Relaxed structures: Fm-3m Au(100) on Pnma SrSnO3(010)

4 cells of Au(100) on 1 of SrSnO3(010), with [01-1] along [001]; the film is strained by −1.7% and −1.7% in the plane and +2.5% along its normal. The learned potential PET-MAD placed the film on the substrate, for up to three pairs of terminations. DFT then relaxed up to 6 Å on each side of the interface, with the rest of the substrate held and the rest of the film rigid, and the same atoms of each slab alone.

The interface (Au24O30Sn10Sr10), relaxed in r2SCAN+rVV10:
74
Lattice="5.7181 0 0 0 5.7189 0 0 0 44.8" pbc="T T F"
O 0.296 0.087 6.767
O 2.564 2.946 6.768
Sr 0.093 2.667 6.942
Sr 2.773 5.524 6.942
O 4.036 1.17 8.567
O 4.541 4.031 8.563
Sn 2.87 2.846 8.781
Sn 5.71 5.705 8.779
O 1.186 1.665 9.059
O 1.673 4.523 9.058
Sr 2.837 0.162 10.837
O 3.232 2.777 10.81
Sr 0.024 3.024 10.837
O 5.347 5.635 10.809
O 1.242 1.615 12.549
O 1.617 4.475 12.549
Sn 0 0 12.831
Sn 2.859 2.859 12.831
O 4.101 1.244 13.113
O 4.476 4.103 13.113
O 0.38 0.071 14.851
Sr 5.689 2.712 14.851
O 2.479 2.93 14.851
Sr 2.888 5.571 14.851
O 4.101 1.244 16.589
O 4.476 4.103 16.589
Sn 0 0 16.872
Sn 2.859 2.859 16.872
O 1.242 1.615 17.154
O 1.617 4.475 17.154
Sr 2.83 0.148 18.892
O 3.24 2.789 18.892
Sr 0.029 3.007 18.892
O 5.338 5.648 18.892
O 1.256 1.608 20.622
O 1.612 4.469 20.62
Sn 0.006 0.001 20.909
Sn 2.864 2.863 20.901
O 4.119 1.258 21.191
O 4.472 4.116 21.188
O 0.407 0.069 22.935
Sr 5.699 2.711 22.913
O 2.464 2.933 22.914
Sr 2.901 5.582 22.927
O 4.442 4.151 24.537
O 4.175 1.314 24.552
Sn 2.892 2.852 24.898
Sn 0.002 5.707 24.94
O 1.206 1.678 25.194
O 1.73 4.557 25.183
Au 1.872 2.138 27.477
Au 4.711 2.177 27.466
Au 1.988 5.004 27.455
Au 4.827 5.045 27.471
Au 3.317 3.547 29.537
Au 0.471 3.559 29.549
Au 0.476 0.701 29.551
Au 3.312 0.682 29.551
Au 4.747 2.108 31.623
Au 1.893 4.969 31.642
Au 4.749 4.967 31.63
Au 1.89 2.112 31.655
Au 0.46 0.676 33.719
Au 3.319 0.676 33.719
Au 0.46 3.535 33.719
Au 3.319 3.535 33.719
Au 1.886 2.098 35.842
Au 4.745 2.098 35.842
Au 1.886 4.958 35.842
Au 4.745 4.958 35.842
Au 0.459 0.67 37.949
Au 3.318 0.67 37.949
Au 0.459 3.529 37.949
Au 3.318 3.529 37.949

The strained slab of Fm-3m Au(100) alone (Au24), relaxed in r2SCAN+rVV10:
24
Lattice="5.7181 0 0 0 5.7189 0 0 0 24" pbc="T T F"
Au 1.921 2.093 6.835
Au 4.78 2.093 6.835
Au 1.921 4.953 6.835
Au 4.78 4.953 6.835
Au 0.491 0.664 8.895
Au 3.35 0.664 8.895
Au 0.491 3.523 8.895
Au 3.35 3.523 8.895
Au 1.921 2.094 10.981
Au 4.78 2.094 10.981
Au 1.921 4.954 10.981
Au 4.78 4.954 10.981
Au 0.492 0.664 13.055
Au 3.351 0.664 13.055
Au 0.492 3.524 13.055
Au 3.351 3.524 13.055
Au 1.918 2.087 15.178
Au 4.777 2.087 15.178
Au 1.918 4.946 15.178
Au 4.777 4.946 15.178
Au 0.49 0.658 17.285
Au 3.349 0.658 17.285
Au 0.49 3.518 17.285
Au 3.349 3.518 17.285

The interface (Au24O30Sn10Sr10), relaxed in r2SCAN+rVV10:
74
Lattice="5.7181 0 0 0 5.7189 0 0 0 44.8" pbc="T T F"
O 1.209 1.628 6.571
O 1.644 4.476 6.585
Sn 2.815 2.835 6.83
Sn 0.05 5.699 6.837
O 4.165 1.298 7.029
O 4.42 4.159 7.029
O 0.364 0.062 8.829
Sr 5.684 2.725 8.757
O 2.497 2.914 8.826
Sr 2.896 5.584 8.754
O 4.093 1.234 10.547
O 4.482 4.096 10.544
Sn 2.861 2.86 10.841
Sn 5.717 5.718 10.841
O 1.242 1.615 11.116
O 1.617 4.475 11.116
Sr 2.83 0.148 12.854
O 3.24 2.789 12.854
Sr 0.029 3.007 12.854
O 5.338 5.648 12.854
O 1.242 1.615 14.592
O 1.617 4.475 14.592
Sn 0 0 14.874
Sn 2.859 2.859 14.874
O 4.101 1.244 15.157
O 4.476 4.103 15.157
O 0.38 0.071 16.895
Sr 5.689 2.712 16.895
O 2.479 2.93 16.895
Sr 2.888 5.571 16.895
O 4.101 1.244 18.633
O 4.476 4.103 18.633
Sn 0 0 18.915
Sn 2.859 2.859 18.915
O 1.242 1.615 19.197
O 1.617 4.475 19.197
Sr 2.835 0.152 20.917
O 3.226 2.783 20.932
Sr 0.024 3.011 20.917
O 5.352 5.643 20.932
O 1.219 1.633 22.69
O 1.641 4.492 22.69
Sn 2.87 2.849 22.962
Sn 5.708 5.708 22.962
O 4.066 1.201 23.174
O 4.512 4.06 23.174
Sr 0.065 2.693 24.819
Sr 2.794 5.553 24.819
O 0.296 0.085 24.986
O 2.564 2.944 24.986
Au 0.018 0.057 27.469
Au 2.862 2.917 27.468
Au 2.89 0.07 27.823
Au 5.708 2.929 27.823
Au 1.438 1.496 29.755
Au 4.3 1.497 29.769
Au 1.441 4.356 29.755
Au 4.298 4.356 29.769
Au 0.011 0.065 31.835
Au 2.868 2.924 31.835
Au 2.867 0.065 31.859
Au 0.012 2.925 31.859
Au 1.439 1.492 33.93
Au 4.298 1.492 33.93
Au 1.439 4.352 33.93
Au 4.298 4.352 33.93
Au 0.006 0.055 36.053
Au 2.865 0.055 36.053
Au 0.006 2.915 36.053
Au 2.865 2.915 36.053
Au 1.438 1.486 38.16
Au 4.297 1.486 38.16
Au 1.438 4.346 38.16
Au 4.297 4.346 38.16
